Relaxed structures from a DFT study of interstitial H near the interface of amorphous Al2O3 on amorphous SiO2

They can include metastable forms and reference structures, such as a clean host or a free molecule. Learned potentials proposed many of the starting structures, and made any amorphous part.

A periodic cell (Al52HO148Si35, charge +1), relaxed in r2SCAN:
236
Lattice="11 0 0 0 11 0 0 0 24.3453" pbc="T T T"
Al 2.457 2.791 0.03
Al 2.134 8.906 0.001
O 0.907 1.984 0.227
Si 7.051 7.373 0.255
O 3.965 9.029 0.277
Si 8.879 5.208 0.411
O 3.122 6.164 0.391
Al 5.993 4.749 0.593
O 2.118 10.592 0.663
Al 10.481 2.874 0.78
Al 0.438 0.376 0.904
O 9.645 1.409 1.239
O 7.669 4.357 1.163
O 6.04 6.478 1.211
Al 9.829 7.826 1.16
O 8.04 8.321 1.183
Al 3.649 10.341 1.55
O 4.946 0.552 1.645
O 9.546 6.091 1.636
O 1.789 8.131 1.583
O 2.776 3.217 1.728
Al 2.402 6.505 1.908
O 5.457 4.04 2.092
O 10.916 3.534 2.358
Al 8.529 1.237 2.573
O 10.481 8.567 2.566
O 0.525 10.937 2.648
O 7.424 10.858 2.651
O 1.273 5.476 2.813
Al 7.4 9.108 2.787
Al 4.101 3.391 2.859
Al 10.354 5.175 2.948
Al 5.431 6.807 2.921
O 5.804 8.48 2.924
Al 1.204 9.268 2.868
Al 1.548 3.619 3.043
Al 7.184 4.123 2.994
O 7.141 2.287 3.079
O 3.038 9.961 3.143
Al 5.898 0.943 3.221
O 3.668 6.556 3.211
O 8.801 4.426 3.66
O 4.511 2.035 3.863
O 6.33 5.587 3.918
O 9.546 1.349 4.017
O 1.652 2.065 4.019
O 8.373 8.389 4.047
Al 0.287 0.946 4.064
O 3.01 4.091 4.142
O 10.254 6.265 4.308
Al 10.182 8.001 4.303
O 0.977 8.552 4.48
O 5.553 10.807 4.605
Al 3.876 10.228 4.665
Al 3.044 5.799 4.754
Al 3.162 2.212 5.089
Al 9.156 5.184 5.319
Al 9.332 2.339 5.475
O 10.825 3.243 5.457
O 0.228 10.894 5.519
O 2.99 0.452 5.637
O 3.549 8.743 5.583
O 4.392 5.686 5.809
Al 6.221 5.92 5.757
Al 7.874 8.206 5.768
O 8.321 3.66 6.029
O 8.006 6.38 5.952
Al 1.85 8.294 5.952
O 1.967 6.541 6.087
O 6.095 7.707 6.147
O 7.953 10.026 6.079
Al 6.482 0.021 6.181
O 9.824 8.342 6.154
O 6.533 1.67 6.546
Al 9.667 10.394 6.467
Al 1.582 0.097 6.645
O 3.453 3 6.655
O 10.287 5.457 6.715
O 9.429 1.198 6.791
Al 4.714 8.498 6.884
O 6.079 4.596 7.029
Al 10.948 3.897 7.051
Al 7.08 3.159 7.15
O 5.566 9.992 7.218
Al 4.319 4.553 7.276
O 1.679 9.451 7.351
Al 9.794 6.884 7.616
O 1.256 1.436 7.716
O 1.516 4.217 7.693
Al 1.812 5.925 7.855
O 10.126 10.438 8.199
Al 2.49 2.8 8.275
O 3.523 5.865 8.327
Al 10.485 1.283 8.362
O 10.095 3.082 8.388
O 0.44 6.955 8.447
O 8.738 8.1 8.499
O 3.986 8.734 8.511
O 8.691 5.671 8.739
O 7.33 3.275 8.949
O 4.225 3.574 8.939
Al 2.421 9.359 9.023
Al 5.694 9.607 8.975
Al 8.915 9.686 9.234
O 7.308 10.389 9.287
Al 8.951 4.024 9.36
Al 7.72 6.98 9.402
O 6.204 7.914 9.607
O 5.037 0.114 9.692
Al 5.795 3.631 9.826
O 1.892 2.712 9.949
O 2.41 10.85 9.95
Al 3.684 5.338 10.142
O 1.732 5.443 10.148
O 10.815 1.004 10.19
Al 0.654 6.869 10.236
O 1.875 8.195 10.301
O 5.581 5.277 10.369
Al 6.651 0.641 10.495
Al 1.561 1.218 10.83
O 8.276 1.224 10.902
O 9.788 4.143 10.889
O 9.476 9.852 10.851
O 5.886 2.393 11.094
O 7.752 6.723 11.133
O 3.983 6.864 11.118
Al 4.017 10.827 11.099
Si 9.621 0.4 11.216
Al 5.838 6.964 11.217
O 10.284 7.242 11.162
Al 1.478 3.943 11.274
Si 2.913 7.979 11.62
O 3.297 4.144 11.664
O 3.673 9.321 11.859
O 5.797 10.908 11.923
O 3.061 0.968 12.058
Si 9.028 7.061 12.143
O 0.916 2.35 12.205
O 7.585 3.964 12.191
Si 9.165 4.276 12.385
Si 6.424 2.955 12.583
O 0.884 4.956 12.591
O 10.148 0.609 12.728
O 1.974 7.377 12.762
O 5.992 7.764 12.778
O 9.241 5.739 13.043
O 8.56 8.234 13.144
Si 10.758 1.992 13.329
O 5.302 3.872 13.305
Si 3.696 4.023 13.261
O 9.708 3.186 13.415
Si 6.082 0.238 13.486
O 6.846 1.685 13.493
Si 1.634 5.979 13.556
Si 3.223 1.1 13.695
Si 7.061 8.406 13.794
O 3.104 2.688 13.989
O 3.069 5.311 14.02
O 6.884 10.012 14.11
O 4.64 0.494 14.168
O 2.116 0.206 14.445
O 0.689 6.41 14.766
O 0.137 1.728 14.869
O 6.999 7.72 15.257
Si 1.042 0.607 15.592
O 0.223 10.341 16.122
Si 0.01 6.486 16.206
O 9.826 5.396 16.41
O 10.367 7.951 16.465
O 1.809 1.254 16.837
Si 6.867 7.817 16.857
O 1.175 6.214 17.283
O 5.42 7.249 17.302
Si 10.701 9.314 17.257
O 7.098 9.392 17.32
O 7.825 6.7 17.529
O 8.19 1.153 17.593
Si 8.864 5.493 17.718
O 1.715 3.671 17.752
O 8.226 3.987 17.93
O 3.223 8.274 17.958
O 9.461 9.94 18.063
Si 7.985 10.559 18.077
Si 1.881 2.134 18.162
Si 1.886 5.186 18.284
O 3.444 5.634 18.318
Si 4.237 7.063 18.348
O 0.743 8.997 18.436
Si 8.047 2.496 18.562
O 3.331 1.906 18.854
O 9.781 6.043 18.946
Si 2.214 8.922 19.028
O 6.555 2.271 19.196
O 0.809 1.564 19.274
O 2.675 10.408 19.395
O 7.324 10.76 19.564
O 1.132 5.21 19.73
O 9.096 2.406 19.832
O 4.718 7.228 19.909
Si 3.381 0.721 19.951
Si 6.383 0.955 20.142
Si 10.679 5.726 20.248
O 4.888 0.397 20.291
O 2.298 7.987 20.352
Si 0.868 1.372 20.898
O 9.721 4.705 21.052
Si 3.652 7.508 21.109
Si 9.647 3.131 21.186
O 2.478 1.213 21.257
O 10.967 6.851 21.337
O 0.167 2.671 21.532
O 0.062 0.147 21.566
O 6.689 1.418 21.637
O 4.196 8.759 22
O 3.446 6.24 22.073
O 9.854 8.976 22.1
O 8.696 2.801 22.449
Si 10.955 7.865 22.562
Si 10.06 10.463 22.657
O 8.656 0.227 22.839
Si 7.75 1.556 22.817
H 3.62 1.554 22.85
O 1.444 8.429 22.881
O 2.418 4.108 23.301
Si 4.993 9.167 23.314
O 5.494 10.654 23.338
Si 3.479 5.309 23.396
O 6.241 8.161 23.507
O 4.987 4.694 23.588
O 3.82 1.763 23.787
O 7.949 6.223 23.869
O 10.445 7.317 23.997
O 6.9 1.871 24.169
O 9.968 4.226 24.195
O 10.678 10.281 24.151
Al 5.397 1.044 24.314

A periodic cell (Al52HO148Si35, charge -1), relaxed in r2SCAN:
236
Lattice="11 0 0 0 11 0 0 0 24.3453" pbc="T T T"
Al 5.331 1.368 0.122
Al 2.31 8.545 0.051
O 0.883 1.99 0.216
O 2.898 6.487 0.256
Si 7.006 7.37 0.263
O 4.08 8.96 0.319
Si 8.742 5.149 0.472
O 2.121 10.404 0.592
Al 5.782 4.577 0.688
Al 0.549 0.298 0.758
Al 10.422 2.817 0.815
O 9.534 1.403 1.234
O 7.518 4.351 1.238
O 5.979 6.485 1.163
Al 9.758 7.755 1.226
O 8.001 8.28 1.25
Al 3.633 10.271 1.527
O 4.952 0.401 1.703
O 2.738 3.346 1.666
O 9.475 6.027 1.665
O 1.822 8.116 1.709
Al 2.383 6.482 1.961
Al 4.404 2.991 2.172
O 10.915 3.491 2.377
O 5.31 4.497 2.441
O 0.474 10.932 2.54
Al 8.456 1.231 2.565
O 10.46 8.548 2.572
O 1.199 5.475 2.735
O 7.383 10.827 2.729
Al 7.326 9.056 2.835
Al 10.357 5.133 2.95
Al 5.432 6.602 2.928
Al 1.181 9.297 2.858
Al 1.593 3.629 3.039
O 5.793 8.316 3.045
O 7.071 2.309 3.095
Al 7.138 4.17 3.103
O 2.986 10.005 3.147
Al 5.861 0.915 3.226
O 3.63 6.512 3.253
O 4.458 2.086 3.719
O 8.816 4.366 3.712
O 1.658 1.999 3.887
Al 0.255 0.969 3.956
O 9.496 1.345 4.008
O 6.533 5.679 4.098
O 8.367 8.408 4.095
O 10.211 6.276 4.296
Al 10.172 8.019 4.302
O 2.701 4.107 4.393
O 0.947 8.597 4.487
Al 3.828 10.328 4.645
O 5.522 10.85 4.652
Al 3.055 5.759 4.793
Al 3.14 2.382 4.972
Al 9.136 5.221 5.325
Al 9.331 2.354 5.454
O 10.867 3.16 5.479
O 0.214 10.947 5.474
O 2.988 0.562 5.617
O 3.548 8.832 5.58
O 4.428 5.697 5.84
Al 7.886 8.263 5.808
Al 6.255 5.975 5.857
Al 1.859 8.354 5.926
O 8.348 3.691 6.078
O 8.098 6.454 6.144
O 1.993 6.612 6.096
O 7.945 10.07 6.115
Al 6.471 0.07 6.194
O 6.125 7.744 6.245
O 9.838 8.397 6.165
Al 9.679 10.425 6.444
Al 1.581 0.175 6.578
O 6.533 1.71 6.596
O 3.503 3.001 6.688
O 10.329 5.443 6.694
O 9.413 1.223 6.798
Al 4.711 8.57 6.862
Al 10.968 3.878 7.033
O 6.106 4.645 7.127
Al 7.098 3.192 7.184
O 5.569 10.044 7.249
Al 4.327 4.563 7.288
O 1.678 9.521 7.327
Al 9.733 6.869 7.551
O 1.251 1.454 7.728
O 1.52 4.235 7.701
Al 1.794 5.954 7.787
Al 2.496 2.815 8.25
O 10.125 10.46 8.194
Al 10.481 1.296 8.343
O 3.488 5.874 8.341
O 10.116 3.096 8.405
O 0.413 6.949 8.433
O 8.739 8.105 8.514
O 3.986 8.754 8.507
O 8.702 5.674 8.767
O 7.353 3.274 8.991
O 4.233 3.621 8.993
Al 2.409 9.381 8.987
Al 5.7 9.611 8.981
Al 8.927 9.694 9.223
O 7.315 10.389 9.317
Al 8.974 4.032 9.367
Al 7.727 6.989 9.414
O 6.207 7.923 9.642
O 5.044 0.115 9.712
Al 5.814 3.648 9.847
O 1.907 2.731 9.945
O 2.41 10.849 9.958
Al 3.68 5.33 10.127
O 10.813 1.017 10.191
O 1.719 5.453 10.217
Al 0.643 6.874 10.204
O 1.868 8.205 10.284
O 5.598 5.288 10.409
Al 6.656 0.635 10.511
Al 1.564 1.234 10.801
O 9.495 9.852 10.845
O 8.275 1.215 10.947
O 9.784 4.146 10.913
O 5.896 2.394 11.115
O 3.981 6.868 11.113
Al 4.004 10.813 11.09
Si 9.633 0.398 11.219
O 7.767 6.736 11.151
Al 5.837 6.966 11.23
O 10.31 7.242 11.197
Al 1.49 3.955 11.291
Si 2.899 7.974 11.603
O 3.308 4.142 11.687
O 3.654 9.317 11.875
O 5.802 10.89 11.938
O 3.089 0.992 12.037
O 0.925 2.349 12.195
O 7.581 3.967 12.241
Si 9.042 7.064 12.158
Si 9.163 4.278 12.404
Si 6.426 2.942 12.605
O 10.168 0.605 12.735
O 0.902 4.916 12.665
O 1.98 7.362 12.764
O 5.997 7.735 12.815
O 9.249 5.741 13.064
O 8.565 8.23 13.171
Si 10.773 1.999 13.319
O 5.304 3.846 13.342
Si 3.7 4.016 13.277
O 9.707 3.177 13.422
Si 6.075 0.221 13.498
O 6.843 1.666 13.516
Si 1.657 5.974 13.581
Si 3.225 1.097 13.67
Si 7.066 8.386 13.825
O 3.098 2.677 13.998
O 3.099 5.311 14.045
O 6.867 9.993 14.14
O 4.629 0.482 14.174
O 2.091 0.182 14.362
O 0.749 6.422 14.819
O 0.17 1.765 14.86
O 7.023 7.707 15.298
Si 1.087 0.636 15.552
O 0.226 10.429 16.145
Si 0.073 6.518 16.262
O 9.874 5.449 16.474
O 10.462 7.999 16.5
O 1.983 1.301 16.701
Si 6.891 7.804 16.902
O 5.461 7.179 17.338
Si 10.733 9.385 17.278
O 1.207 6.217 17.36
O 7.091 9.387 17.351
O 8.201 1.153 17.559
O 7.894 6.738 17.594
O 1.667 3.659 17.723
Si 8.914 5.507 17.787
O 8.26 3.999 17.909
O 3.167 8.094 17.858
Si 1.908 2.116 18.076
O 9.455 9.94 18.07
Si 7.98 10.574 18.087
Si 1.899 5.142 18.328
O 3.479 5.537 18.366
Si 4.244 6.985 18.355
O 0.811 9.151 18.439
Si 8.07 2.503 18.532
O 3.309 1.985 18.882
Si 2.32 8.97 18.904
O 0.791 1.388 19.033
O 3.031 10.406 18.953
O 6.56 2.308 19.122
O 9.797 5.981 19.068
O 7.307 10.812 19.556
Si 3.423 0.678 19.836
O 9.115 2.382 19.789
O 1.159 5.145 19.771
O 4.699 7.287 19.894
Si 6.401 1.043 20.144
O 4.906 0.512 20.343
O 2.363 8.237 20.343
Si 10.714 5.621 20.365
Si 0.795 1.178 20.663
O 2.348 0.833 21.067
O 9.764 4.564 21.14
Si 3.674 7.656 21.12
O 10.759 0.098 21.227
Si 9.756 2.975 21.178
O 0.333 2.583 21.289
O 0.066 6.69 21.484
O 6.776 1.599 21.579
O 3.359 6.35 21.993
O 4.311 8.836 22.026
O 9.93 8.841 22.016
O 9.017 2.401 22.48
Si 9.953 10.38 22.467
Si 0.031 7.818 22.628
O 8.429 10.894 22.622
Si 7.794 1.372 22.803
O 1.514 8.396 22.895
H 3.382 1.156 22.975
O 2.322 4.268 23.323
Si 3.369 5.483 23.364
Si 5.072 9.319 23.367
O 5.356 10.858 23.434
O 6.356 8.332 23.528
O 4.872 4.952 23.626
O 3.632 1.736 23.712
O 7.962 6.245 23.892
O 10.661 10.477 23.892
O 10.511 7.392 24.092
O 7.034 1.74 24.155
O 9.811 4.152 24.243
Al 2.393 2.874 24.313

A periodic cell (Al52HO148Si35, charge +1), relaxed in r2SCAN:
236
Lattice="11 0 0 0 11 0 0 0 24.3453" pbc="T T T"
Al 2.414 8.354 0.065
Al 5.32 0.984 0.175
Al 2.51 2.949 0.172
O 2.86 6.331 0.186
Si 7.125 7.398 0.254
O 1.082 1.969 0.412
Si 8.884 5.112 0.406
O 4.218 8.655 0.367
O 4.067 2.175 0.549
Al 5.981 4.808 0.595
O 2.42 10.241 0.609
Al 0.96 0.219 0.742
Al 10.516 2.779 0.855
O 9.436 1.495 1.149
O 7.633 4.324 1.132
O 6.059 6.531 1.175
Al 9.819 7.735 1.271
O 8.073 8.288 1.27
O 9.572 6.001 1.615
O 1.853 7.951 1.702
Al 3.873 9.933 1.66
O 5.124 0.17 1.762
O 2.638 3.774 1.778
Al 2.373 6.258 1.946
O 5.427 4.118 2.094
Al 4.151 2.976 2.227
O 10.906 3.53 2.395
O 0.621 10.835 2.466
Al 8.503 1.254 2.557
O 10.5 8.527 2.613
Al 7.375 9.09 2.847
O 7.485 10.829 2.777
Al 5.416 6.769 2.923
O 5.747 8.475 2.912
Al 1.255 9.156 2.883
Al 7.119 4.103 3.013
Al 10.306 5.13 3.005
O 1.163 5.522 2.982
O 7.08 2.264 3.087
Al 1.493 3.673 3.224
O 3.676 6.411 3.185
O 3.053 9.836 3.203
Al 5.918 0.86 3.278
O 4.42 1.993 3.651
O 8.749 4.37 3.683
Al 0.326 0.845 3.898
O 9.611 1.353 3.941
O 1.662 1.972 3.866
O 6.368 5.62 3.93
O 8.349 8.373 4.093
O 10.127 6.268 4.316
Al 10.175 7.994 4.348
O 2.761 4.05 4.438
O 0.967 8.523 4.52
Al 3.854 10.258 4.709
O 5.539 10.812 4.682
Al 3.017 5.74 4.796
Al 3.155 2.321 5.005
Al 9.419 2.373 5.387
O 10.884 3.33 5.381
Al 9.113 5.189 5.353
O 0.246 10.88 5.434
O 2.984 0.519 5.603
O 3.545 8.777 5.636
O 4.403 5.69 5.821
Al 6.213 5.935 5.771
Al 7.872 8.213 5.817
O 7.991 6.386 6.025
Al 1.854 8.307 5.986
O 8.376 3.637 6.05
O 1.983 6.566 6.134
O 7.963 10.039 6.109
Al 6.491 0.024 6.234
O 6.087 7.725 6.159
O 9.826 8.349 6.178
Al 9.686 10.424 6.433
Al 1.581 0.137 6.587
O 6.548 1.667 6.593
O 9.506 1.235 6.715
O 3.53 2.945 6.692
O 10.292 5.475 6.721
Al 4.713 8.504 6.916
Al 10.988 3.925 7.01
O 6.102 4.587 7.027
Al 7.116 3.159 7.155
Al 4.339 4.536 7.274
O 5.581 9.986 7.262
O 1.669 9.504 7.356
Al 9.806 6.899 7.621
O 1.262 1.448 7.697
O 1.554 4.224 7.677
Al 1.843 5.935 7.866
O 10.108 10.481 8.177
Al 10.503 1.311 8.328
Al 2.516 2.795 8.254
O 3.554 5.876 8.336
O 10.129 3.108 8.362
O 0.457 6.968 8.452
O 8.74 8.117 8.504
O 3.979 8.749 8.543
O 8.715 5.693 8.758
O 7.364 3.288 8.959
O 4.249 3.612 8.98
Al 2.409 9.386 9.022
Al 5.693 9.614 9.007
Al 8.918 9.71 9.217
Al 8.986 4.041 9.344
O 7.308 10.399 9.314
Al 7.73 6.994 9.408
O 6.209 7.921 9.626
O 5.04 0.127 9.717
Al 5.832 3.649 9.834
O 1.915 2.726 9.941
O 2.411 10.861 9.974
Al 3.718 5.333 10.132
O 10.82 1.035 10.174
O 1.749 5.454 10.152
Al 0.673 6.881 10.231
O 1.885 8.211 10.314
O 5.615 5.29 10.397
Al 6.657 0.654 10.511
Al 1.564 1.239 10.817
O 9.506 9.867 10.828
O 8.281 1.233 10.923
O 9.786 4.149 10.894
O 5.905 2.411 11.112
O 7.773 6.745 11.142
O 3.996 6.864 11.133
Al 4.013 10.832 11.11
Si 9.636 0.414 11.198
Al 5.853 6.971 11.229
O 10.314 7.253 11.173
Al 1.498 3.962 11.268
Si 2.926 7.984 11.625
O 3.305 4.155 11.687
O 3.686 9.325 11.881
O 5.807 10.917 11.942
O 3.076 0.984 12.073
Si 9.053 7.078 12.14
O 0.929 2.368 12.2
O 7.585 3.99 12.233
Si 9.168 4.293 12.389
Si 6.428 2.97 12.602
O 0.891 4.968 12.598
O 10.17 0.617 12.714
O 1.993 7.389 12.785
O 6.018 7.769 12.797
O 9.257 5.758 13.05
O 8.595 8.264 13.134
Si 10.765 2.007 13.309
O 5.299 3.875 13.335
Si 3.692 4.031 13.281
O 9.72 3.202 13.417
Si 6.094 0.25 13.499
O 6.853 1.699 13.515
Si 1.632 5.992 13.564
Si 3.242 1.11 13.702
Si 7.1 8.424 13.786
O 3.104 2.692 14.015
O 3.054 5.311 14.054
O 6.898 10.022 14.13
O 4.654 0.503 14.192
O 2.136 0.211 14.46
O 0.672 6.43 14.779
O 0.132 1.733 14.857
O 7.093 7.724 15.253
Si 1.068 0.653 15.585
Si 10.983 6.564 16.206
O 0.282 10.4 16.205
O 9.824 5.461 16.483
O 10.326 8.032 16.467
O 1.841 1.363 16.799
Si 6.907 7.862 16.836
O 5.424 7.356 17.236
O 1.144 6.384 17.314
O 7.144 9.442 17.281
Si 10.686 9.37 17.285
O 8.152 1.213 17.599
O 1.765 3.84 17.596
O 7.818 6.757 17.598
Si 8.851 5.538 17.782
O 3.213 8.376 17.912
O 8.188 4.036 17.971
Si 1.905 2.323 18.057
O 9.473 10.038 18.116
Si 7.97 10.617 18.067
Si 1.897 5.317 18.232
O 3.454 5.75 18.254
Si 4.248 7.17 18.283
O 0.677 9.02 18.523
Si 7.991 2.541 18.583
O 3.299 2.058 18.843
Si 2.212 9.014 18.986
O 9.746 6.032 19.053
O 0.735 1.91 19.159
O 6.507 2.297 19.228
O 2.549 10.565 19.221
O 7.285 10.78 19.544
O 1.174 5.261 19.696
O 4.731 7.316 19.84
Si 3.323 0.808 19.869
O 9.03 2.425 19.859
Si 6.316 0.951 20.132
O 4.811 0.388 20.171
Si 10.729 5.72 20.297
H 10.891 10.317 20.294
O 2.352 8.161 20.354
Si 0.811 1.476 20.706
O 10.91 0.032 20.961
O 2.346 1.23 21.143
O 9.903 4.617 21.125
Si 3.681 7.538 21.064
Si 9.529 3.094 21.258
O 10.994 6.836 21.406
O 6.574 1.31 21.656
O 10.932 2.355 21.703
O 3.374 6.2 21.904
O 9.99 9.023 22.039
O 4.314 8.635 22.059
O 8.443 2.895 22.425
Si 10.086 10.543 22.498
O 8.699 0.299 22.628
Si 0.035 7.884 22.618
Si 7.652 1.537 22.816
O 1.542 8.35 22.933
O 2.489 4.061 23.227
Si 3.427 5.363 23.289
Si 5.066 9.14 23.367
O 5.116 10.713 23.392
O 6.49 8.366 23.506
O 4.953 4.903 23.597
O 0.016 10.719 23.739
O 8.01 6.217 23.88
O 10.433 7.492 24.052
O 6.859 1.696 24.196
O 9.989 4.127 24.201

A periodic cell (Al52HO148Si35, charge +1), relaxed in r2SCAN:
236
Lattice="11 0 0 0 11 0 0 0 24.3453" pbc="T T T"
Al 5.296 0.995 0.135
Al 2.457 2.916 0.141
O 2.767 6.382 0.118
Al 2.365 8.355 0.058
Si 7.139 7.396 0.252
O 4.177 8.649 0.34
O 1.03 1.924 0.376
Si 8.88 5.111 0.401
O 4.014 2.152 0.521
Al 5.958 4.785 0.575
O 2.366 10.216 0.565
Al 0.883 0.182 0.761
Al 10.488 2.771 0.848
O 7.616 4.334 1.108
O 9.393 1.513 1.161
O 6.067 6.516 1.15
Al 9.835 7.734 1.273
O 8.093 8.29 1.255
O 9.555 6.003 1.615
Al 3.837 9.947 1.623
O 5.102 0.168 1.726
O 2.602 3.761 1.743
O 1.83 7.959 1.695
Al 2.342 6.262 1.924
O 5.402 4.095 2.068
Al 4.117 2.96 2.195
O 10.89 3.521 2.387
O 0.619 10.832 2.497
Al 8.478 1.253 2.568
O 10.497 8.519 2.623
Al 7.375 9.085 2.836
O 7.46 10.825 2.768
Al 5.407 6.759 2.899
O 5.753 8.458 2.883
Al 1.242 9.154 2.899
Al 7.097 4.094 3.001
Al 10.285 5.119 2.998
O 1.144 5.521 2.961
O 7.053 2.259 3.086
O 3.661 6.404 3.147
Al 1.478 3.67 3.204
O 3.045 9.829 3.178
Al 5.89 0.852 3.256
O 4.388 1.977 3.62
O 8.727 4.366 3.668
Al 0.306 0.849 3.913
O 1.641 1.976 3.862
O 6.343 5.605 3.908
O 9.587 1.342 3.95
O 8.342 8.363 4.084
O 10.12 6.253 4.314
O 2.753 4.048 4.409
Al 10.166 7.979 4.353
O 0.96 8.512 4.529
Al 3.836 10.249 4.694
O 5.518 10.804 4.664
Al 3.002 5.737 4.778
Al 3.135 2.315 4.988
Al 9.098 5.175 5.346
Al 9.397 2.357 5.399
O 10.862 3.312 5.383
O 0.227 10.872 5.439
O 2.962 0.509 5.585
O 3.532 8.768 5.623
O 4.388 5.684 5.8
Al 6.195 5.926 5.754
Al 7.857 8.201 5.808
O 8.355 3.628 6.041
O 7.971 6.373 6.004
Al 1.846 8.293 5.992
O 1.972 6.551 6.13
O 6.072 7.717 6.145
O 7.948 10.028 6.097
Al 6.475 0.014 6.217
O 9.809 8.334 6.176
Al 9.668 10.413 6.436
Al 1.568 0.126 6.584
O 6.532 1.659 6.572
O 9.482 1.221 6.725
O 3.51 2.938 6.672
O 10.273 5.463 6.716
Al 4.702 8.498 6.906
Al 10.973 3.914 7.009
O 6.083 4.578 7.009
Al 7.093 3.15 7.144
Al 4.321 4.527 7.258
O 5.568 9.981 7.251
O 1.659 9.495 7.353
Al 9.794 6.888 7.621
O 1.249 1.437 7.692
O 1.541 4.211 7.669
Al 1.831 5.92 7.871
Al 2.505 2.782 8.248
O 10.097 10.465 8.177
Al 10.491 1.298 8.331
O 3.547 5.864 8.323
O 10.114 3.097 8.358
O 0.444 6.959 8.445
O 8.725 8.105 8.499
O 3.966 8.741 8.531
O 8.697 5.68 8.747
O 7.344 3.276 8.946
O 4.233 3.594 8.962
Al 2.401 9.381 9.019
Al 5.679 9.607 8.999
Al 8.903 9.697 9.217
Al 8.967 4.029 9.337
O 7.294 10.39 9.308
Al 7.713 6.982 9.399
O 6.193 7.911 9.614
O 5.026 0.119 9.71
Al 5.814 3.636 9.823
O 1.901 2.711 9.934
O 2.4 10.855 9.97
Al 3.705 5.324 10.122
O 1.738 5.444 10.126
O 10.808 1.023 10.172
Al 0.66 6.872 10.225
O 1.873 8.201 10.303
O 5.6 5.279 10.382
Al 6.642 0.646 10.505
Al 1.551 1.228 10.822
O 9.489 9.858 10.827
O 8.268 1.225 10.914
O 9.772 4.136 10.884
O 5.888 2.403 11.103
O 7.755 6.732 11.132
O 3.982 6.853 11.122
Al 4.002 10.827 11.11
Si 9.621 0.405 11.196
Al 5.838 6.962 11.219
O 10.295 7.243 11.157
Al 1.483 3.949 11.254
Si 2.915 7.975 11.614
O 3.289 4.147 11.672
O 3.68 9.312 11.865
O 5.79 10.916 11.937
O 3.051 0.962 12.083
Si 9.037 7.066 12.129
O 0.915 2.359 12.199
O 7.575 3.979 12.221
Si 9.158 4.281 12.381
Si 6.412 2.967 12.593
O 0.871 4.968 12.566
O 10.155 0.608 12.71
O 1.976 7.383 12.768
O 6.003 7.769 12.781
O 9.242 5.747 13.037
O 8.581 8.255 13.12
Si 10.753 1.993 13.313
O 5.284 3.879 13.319
Si 3.676 4.025 13.269
O 9.71 3.193 13.412
Si 6.081 0.248 13.495
O 6.837 1.698 13.508
Si 1.608 5.986 13.543
Si 3.225 1.101 13.714
Si 7.086 8.42 13.772
O 3.095 2.688 14.006
O 3.029 5.303 14.037
O 6.891 10.02 14.115
O 4.642 0.495 14.19
O 2.13 0.212 14.493
O 0.634 6.423 14.742
O 0.114 1.711 14.859
O 7.07 7.721 15.236
Si 1.046 0.642 15.615
Si 10.946 6.54 16.173
O 0.273 10.374 16.219
O 9.768 5.45 16.427
O 10.309 8.008 16.453
O 1.791 1.363 16.836
Si 6.864 7.849 16.818
O 5.37 7.316 17.175
O 1.116 6.311 17.259
Si 10.671 9.336 17.295
O 7.084 9.419 17.29
O 8.143 1.185 17.609
O 7.761 6.732 17.577
O 1.593 3.774 17.736
Si 8.801 5.513 17.73
O 8.143 4.014 17.918
O 3.175 8.306 17.963
O 9.431 9.978 18.088
Si 7.945 10.587 18.073
Si 1.794 2.244 18.159
Si 1.835 5.279 18.239
O 3.409 5.677 18.223
Si 4.214 7.091 18.233
O 0.679 8.937 18.501
Si 7.973 2.529 18.572
O 3.225 2.06 18.905
O 9.709 6.008 18.994
Si 2.186 9.017 19.001
O 0.678 1.705 19.239
O 6.488 2.284 19.215
O 2.578 10.543 19.21
O 7.243 10.76 19.541
O 1.154 5.382 19.723
O 9.016 2.485 19.842
O 4.749 7.221 19.788
Si 3.28 0.804 19.922
Si 6.292 0.946 20.129
O 4.782 0.403 20.206
Si 10.668 5.758 20.262
O 2.399 8.215 20.438
Si 0.728 1.32 20.828
Si 3.759 7.477 21.022
O 9.855 4.689 21.136
O 2.32 1.163 21.208
Si 9.536 3.137 21.241
O 10.895 6.936 21.344
O 10.95 10.972 21.274
O 6.58 1.316 21.646
O 10.954 2.461 21.666
O 3.338 6.183 21.873
H 1.847 8.592 21.906
O 4.332 8.569 22.06
O 9.706 8.993 22.234
O 8.425 2.952 22.4
Si 10.808 7.889 22.608
Si 10.038 10.547 22.57
O 8.681 0.369 22.751
Si 7.638 1.597 22.813
O 1.433 8.446 22.805
O 2.44 4.064 23.227
Si 3.375 5.359 23.271
Si 5.068 9.127 23.364
O 5.096 10.699 23.372
O 6.489 8.365 23.516
O 4.899 4.929 23.604
O 8.063 6.253 23.864
O 10.836 10.496 23.952
O 10.622 7.423 24.117
O 6.788 1.794 24.165
O 9.99 4.132 24.202
